Relaxed structures: InAs/In0.5Al0.5As0.75Sb0.25 on InAs0.5P0.5(001)

Each layer is strained to the substrate's lattice, and an alloy is one quasirandom cell.

Bulk In0.5Al0.5As0.75Sb0.25, strained in its (001) plane (8 Al, 12 As, 8 In and 4 Sb atoms), relaxed in r2SCAN+rVV10:
32
Lattice="8.4655 0 0 0 8.4655 0 0 0 11.9716" pbc="T T T"
In 4.179 8.429 0.747
In 0.086 0.052 0.827
Al 4.231 4.25 0.833
In 8.456 4.201 0.918
As 2.24 4.334 2.286
As 6.217 4.224 2.374
As 2.15 8.362 2.395
Sb 6.343 0.015 2.482
In 2.161 2.147 3.761
Al 2.15 6.311 3.755
Al 6.303 2.254 3.882
Al 6.315 6.218 3.859
As 0.039 6.221 5.099
As 8.401 2.233 5.204
As 4.19 6.33 5.212
As 4.295 2.134 5.309
Al 4.153 4.242 6.599
Al 0.087 4.257 6.602
In 0.036 8.431 6.607
Al 4.168 8.457 6.578
As 2.13 4.21 7.973
As 2.231 0.027 8.075
Sb 6.342 4.307 8.092
Sb 6.221 8.396 8.218
In 2.163 2.169 9.648
In 2.237 6.306 9.55
Al 6.194 6.302 9.776
In 6.329 2.163 9.858
Sb 8.422 6.335 11.132
As 0.074 2.15 11.263
As 4.26 6.209 11.264
As 4.178 2.237 11.367

A superlattice of the two layers (12 Al, 43 As, 36 In and 5 Sb atoms), relaxed in r2SCAN:
96
Lattice="8.4655 0 0 0 8.4655 0 0 0 36.5567" pbc="T T T"
In 4.261 8.432 0.729
In 8.446 8.443 0.665
In 0.012 4.255 0.752
In 4.232 4.269 0.785
As 2.104 8.461 2.237
As 2.112 4.24 2.315
As 6.363 4.256 2.311
As 6.371 8.443 2.286
In 2.115 2.098 3.829
In 6.357 2.112 3.828
In 2.111 6.371 3.842
In 6.361 6.355 3.873
As 0.003 2.112 5.393
As 4.236 2.111 5.385
As 0.012 6.356 5.417
As 4.227 6.356 5.402
In 4.231 4.23 6.949
In 0.003 0.007 6.962
In 4.233 0.005 6.956
In 0.005 4.228 6.955
As 2.119 0.003 8.512
As 6.35 0.002 8.507
As 2.117 4.232 8.516
As 6.351 4.233 8.51
In 2.115 2.113 10.069
In 6.353 2.112 10.065
In 2.114 6.354 10.07
In 6.354 6.355 10.066
As 0 2.099 11.628
As 4.234 2.108 11.614
As 4.236 6.359 11.617
As 8.464 6.366 11.635
In 0.005 0.004 13.224
In 4.227 0.004 13.184
In 4.242 4.23 13.15
In 8.459 4.228 13.16
As 2.122 4.229 14.687
As 6.345 4.219 14.713
As 2.137 0.003 14.78
As 6.327 0.013 14.761
In 6.322 2.136 16.317
In 2.141 2.161 16.295
In 2.138 6.304 16.283
In 6.325 6.329 16.268
As 0.009 2.141 17.825
As 8.457 6.324 17.783
As 4.22 2.233 17.919
As 4.241 6.224 17.873
In 0.053 8.446 19.303
In 4.184 8.442 19.304
Al 4.242 4.25 19.366
In 8.433 4.252 19.393
As 2.219 4.33 20.784
As 6.224 4.237 20.902
As 2.115 8.358 20.899
Sb 6.353 0.003 21.02
In 2.131 2.146 22.27
Al 2.143 6.307 22.266
Al 6.314 2.256 22.401
Al 6.311 6.215 22.4
As 0.04 6.219 23.632
As 8.394 2.234 23.744
As 4.178 6.328 23.737
As 4.285 2.133 23.809
Al 4.147 4.235 25.119
Al 0.086 4.258 25.136
In 0.032 8.427 25.146
Al 4.163 8.46 25.099
As 2.132 4.208 26.503
As 2.233 0.028 26.606
Sb 6.335 4.306 26.623
Sb 6.21 8.396 26.755
In 2.239 6.304 28.082
In 2.165 2.169 28.184
Al 6.188 6.298 28.315
In 6.327 2.166 28.399
Sb 8.423 6.335 29.667
As 0.078 2.148 29.801
As 4.255 6.203 29.809
As 4.175 2.246 29.915
In 0.096 0.051 31.341
In 4.175 8.429 31.255
In 0.004 4.202 31.428
Al 4.229 4.253 31.37
As 2.234 4.334 32.838
As 6.237 4.223 32.893
As 2.157 8.358 32.922
Sb 6.341 0.019 32.978
In 2.165 2.136 34.311
Al 2.143 6.32 34.308
Al 6.316 2.247 34.396
Al 6.337 6.228 34.361
As 0.019 6.304 35.645
As 8.39 2.159 35.732
As 4.228 6.323 35.692
As 4.324 2.144 35.819
